Relaxed surfaces of HfZr3 (P6/mmm)

Miller indices refer to the conventional cell with roughly a = 10.0 Å, c = 3.1 Å. A slab's termination, or an adsorbate's site, needn't be the most stable one. Unless it was free, the lattice is the bulk crystal's, which may come from another functional.

A (11-20) slab (6 Hf and 18 Zr atoms), relaxed in RPBE with the first 12 atoms held:
24
Lattice="3.1548 0 0 0 17.5543 0 0 0 22.6094" pbc="T T F"
Zr 0 0 10.042
Zr 1.577 2.935 10.042
Zr 1.577 5.851 10.042
Hf 0 8.777 10.042
Zr 1.577 11.703 10.042
Zr 1.577 14.619 10.042
Zr 1.577 1.468 12.584
Hf 0 4.389 12.576
Zr 1.577 7.31 12.567
Zr 1.577 10.245 12.567
Hf 0 13.166 12.576
Zr 1.577 16.087 12.584
Zr 1.577 1.467 7.592
Zr 1.577 7.32 7.602
Zr 1.577 10.234 7.602
Zr 1.577 16.087 7.592
Hf 0 4.389 7.741
Hf 0 13.165 7.741
Hf 0 0 14.873
Zr 0 8.777 14.904
Zr 1.577 2.932 15.019
Zr 1.577 5.824 15.006
Zr 1.577 11.73 15.006
Zr 1.577 14.622 15.019

A (11-20) slab (6 Hf and 18 Zr atoms), relaxed in RPBE with the first 12 atoms held:
24
Lattice="3.1548 0 0 0 17.5543 0 0 0 22.6094" pbc="T T F"
Zr 1.577 1.467 6.342
Zr 1.577 16.087 6.342
Zr 1.577 7.32 6.352
Zr 1.577 10.234 6.352
Hf 0 4.389 6.491
Hf 0 13.165 6.491
Zr 0 0 8.792
Zr 1.577 2.935 8.792
Zr 1.577 5.851 8.792
Hf 0 8.777 8.792
Zr 1.577 11.703 8.792
Zr 1.577 14.619 8.792
Zr 1.577 1.475 11.397
Zr 1.577 7.306 11.396
Zr 1.577 10.249 11.396
Zr 1.577 16.079 11.397
Hf 0 4.387 11.516
Hf 0 13.167 11.516
Hf 0 0 13.666
Zr 0 8.777 13.706
Zr 1.577 2.911 13.882
Zr 1.577 5.837 13.877
Zr 1.577 11.717 13.877
Zr 1.577 14.644 13.882

A (11-20) slab (6 Hf and 18 Zr atoms), relaxed in RPBE with the first 12 atoms held:
24
Lattice="3.1548 0 0 0 17.5543 0 0 0 22.6094" pbc="T T F"
Zr 1.577 2.932 6.341
Zr 1.577 14.622 6.341
Zr 1.577 5.824 6.353
Zr 1.577 11.73 6.353
Hf 0 0 6.487
Zr 0 8.777 6.456
Zr 1.577 1.468 8.776
Hf 0 4.389 8.784
Zr 1.577 7.31 8.792
Zr 1.577 10.245 8.792
Hf 0 13.166 8.784
Zr 1.577 16.087 8.776
Zr 1.577 2.924 11.385
Zr 1.577 5.866 11.383
Zr 1.577 11.688 11.383
Zr 1.577 14.631 11.385
Zr 0 0 11.534
Hf 0 8.777 11.521
Hf 0 4.39 13.656
Hf 0 13.164 13.656
Zr 1.577 1.492 13.9
Zr 1.577 7.299 13.882
Zr 1.577 10.255 13.882
Zr 1.577 16.063 13.9

A (11-20) slab with H added as an adsorbate (1 H, 12 Hf and 36 Zr atoms), relaxed in RPBE with the first 24 atoms held:
49
Lattice="6.3096 0 0 0 17.5543 0 0 0 22.6094" pbc="T T F"
Zr 1.577 1.467 6.342
Zr 4.732 1.467 6.342
Zr 1.577 16.087 6.342
Zr 4.732 16.087 6.342
Zr 1.577 7.32 6.352
Zr 4.732 7.32 6.352
Zr 1.577 10.234 6.352
Zr 4.732 10.234 6.352
Hf 0 4.389 6.491
Hf 3.155 4.389 6.491
Hf 0 13.165 6.491
Hf 3.155 13.165 6.491
Zr 0 0 8.792
Zr 3.155 0 8.792
Zr 1.577 2.935 8.792
Zr 4.732 2.935 8.792
Zr 1.577 5.851 8.792
Zr 4.732 5.851 8.792
Hf 0 8.777 8.792
Hf 3.155 8.777 8.792
Zr 1.577 11.703 8.792
Zr 4.732 11.703 8.792
Zr 1.577 14.619 8.792
Zr 4.732 14.619 8.792
Zr 1.57 1.479 11.394
Zr 4.737 1.479 11.395
Zr 1.578 7.308 11.399
Zr 4.731 7.308 11.398
Zr 1.578 10.255 11.403
Zr 4.732 10.254 11.402
Zr 1.572 16.073 11.405
Zr 4.734 16.071 11.406
Hf 0 4.377 11.529
Hf 3.154 4.387 11.523
Hf 0 13.162 11.529
Hf 3.155 13.163 11.497
Hf 3.152 0.025 13.622
Zr 0.002 8.775 13.694
Zr 3.157 8.784 13.699
Hf 6.306 17.516 13.703
Zr 1.572 2.9 13.896
Zr 4.733 2.9 13.897
Zr 1.581 5.845 13.887
Zr 4.733 5.845 13.886
Zr 1.6 11.731 13.889
Zr 4.716 11.731 13.889
Zr 1.553 14.659 13.909
Zr 4.751 14.658 13.909
H 6.307 15.741 14.887

A (11-20) slab with H added as an adsorbate (1 H, 12 Hf and 36 Zr atoms), relaxed in RPBE with the first 24 atoms held:
49
Lattice="6.3096 0 0 0 17.5543 0 0 0 22.6094" pbc="T T F"
Zr 1.577 2.932 6.341
Zr 4.732 2.932 6.341
Zr 1.577 14.622 6.341
Zr 4.732 14.622 6.341
Zr 1.577 5.824 6.353
Zr 4.732 5.824 6.353
Zr 1.577 11.73 6.353
Zr 4.732 11.73 6.353
Hf 0 0 6.487
Hf 3.155 0 6.487
Zr 0 8.777 6.456
Zr 3.155 8.777 6.456
Zr 1.577 1.468 8.776
Zr 4.732 1.468 8.776
Hf 0 4.389 8.784
Hf 3.155 4.389 8.784
Zr 1.577 7.31 8.792
Zr 4.732 7.31 8.792
Zr 1.577 10.245 8.792
Zr 4.732 10.245 8.792
Hf 0 13.166 8.784
Hf 3.155 13.166 8.784
Zr 1.577 16.087 8.776
Zr 4.732 16.087 8.776
Zr 1.571 2.92 11.394
Zr 4.738 2.92 11.394
Zr 1.569 5.869 11.381
Zr 4.74 5.869 11.381
Zr 1.578 11.692 11.387
Zr 4.731 11.692 11.387
Zr 1.578 14.633 11.388
Zr 4.731 14.633 11.388
Hf 0 8.772 11.535
Hf 3.155 8.78 11.53
Zr 0 17.548 11.538
Zr 3.155 17.549 11.503
Hf 3.155 4.412 13.614
Hf 0 13.165 13.647
Hf 0 4.364 13.696
Hf 3.155 13.172 13.652
Zr 1.553 1.51 13.923
Zr 4.757 1.51 13.923
Zr 1.572 7.292 13.892
Zr 4.737 7.292 13.892
Zr 1.578 10.265 13.893
Zr 4.731 10.265 13.893
Zr 1.597 16.082 13.906
Zr 4.712 16.082 13.906
H 0 2.602 14.887

A (11-20) slab with H added as an adsorbate (1 H, 12 Hf and 36 Zr atoms), relaxed in RPBE with the first 24 atoms held:
49
Lattice="6.3096 0 0 0 17.5543 0 0 0 22.6094" pbc="T T F"
Zr 1.577 1.467 6.342
Zr 4.732 1.467 6.342
Zr 1.577 16.087 6.342
Zr 4.732 16.087 6.342
Zr 1.577 7.32 6.352
Zr 4.732 7.32 6.352
Zr 1.577 10.234 6.352
Zr 4.732 10.234 6.352
Hf 0 4.389 6.491
Hf 3.155 4.389 6.491
Hf 0 13.165 6.491
Hf 3.155 13.165 6.491
Zr 0 0 8.792
Zr 3.155 0 8.792
Zr 1.577 2.935 8.792
Zr 4.732 2.935 8.792
Zr 1.577 5.851 8.792
Zr 4.732 5.851 8.792
Hf 0 8.777 8.792
Hf 3.155 8.777 8.792
Zr 1.577 11.703 8.792
Zr 4.732 11.703 8.792
Zr 1.577 14.619 8.792
Zr 4.732 14.619 8.792
Zr 1.578 1.479 11.399
Zr 4.732 1.479 11.399
Zr 1.571 7.298 11.405
Zr 4.738 7.298 11.405
Zr 1.57 10.254 11.394
Zr 4.74 10.254 11.394
Zr 1.578 16.08 11.399
Zr 4.732 16.08 11.399
Hf 0 4.381 11.522
Hf 3.155 4.379 11.494
Hf 0 13.165 11.526
Hf 3.155 13.168 11.524
Hf 0 0.001 13.653
Hf 3.155 0.005 13.658
Zr 0 8.743 13.75
Zr 3.155 8.812 13.656
Zr 1.595 2.924 13.892
Zr 4.714 2.924 13.892
Zr 1.551 5.855 13.904
Zr 4.759 5.855 13.904
Zr 1.571 11.711 13.888
Zr 4.738 11.711 13.888
Zr 1.579 14.651 13.894
Zr 4.731 14.651 13.894
H 0 6.916 14.888

A (11-20) slab (12 Hf and 36 Zr atoms), relaxed in RPBE with the first 24 atoms held:
48
Lattice="6.3096 0 0 0 17.5543 0 0 0 22.6094" pbc="T T F"
Zr 1.577 1.467 6.342
Zr 4.732 1.467 6.342
Zr 1.577 16.087 6.342
Zr 4.732 16.087 6.342
Zr 1.577 7.32 6.352
Zr 4.732 7.32 6.352
Zr 1.577 10.234 6.352
Zr 4.732 10.234 6.352
Hf 0 4.389 6.491
Hf 3.155 4.389 6.491
Hf 0 13.165 6.491
Hf 3.155 13.165 6.491
Zr 0 0 8.792
Zr 3.155 0 8.792
Zr 1.577 2.935 8.792
Zr 4.732 2.935 8.792
Zr 1.577 5.851 8.792
Zr 4.732 5.851 8.792
Hf 0 8.777 8.792
Hf 3.155 8.777 8.792
Zr 1.577 11.703 8.792
Zr 4.732 11.703 8.792
Zr 1.577 14.619 8.792
Zr 4.732 14.619 8.792
Zr 1.578 1.476 11.398
Zr 4.73 1.477 11.4
Zr 1.577 7.303 11.398
Zr 4.731 7.302 11.399
Zr 1.577 10.249 11.397
Zr 4.732 10.25 11.399
Zr 1.577 16.079 11.397
Zr 4.731 16.077 11.399
Hf 0 4.382 11.52
Hf 3.155 4.386 11.52
Hf 0 13.169 11.521
Hf 3.155 13.172 11.525
Hf 0 0 13.655
Zr 0.001 8.774 13.695
Zr 3.154 8.777 13.695
Hf 3.153 17.552 13.657
Zr 1.577 2.907 13.89
Zr 4.731 2.909 13.891
Zr 1.579 5.837 13.883
Zr 4.734 5.837 13.884
Zr 1.579 11.712 13.884
Zr 4.733 11.713 13.886
Zr 1.574 14.647 13.893
Zr 4.734 14.644 13.894
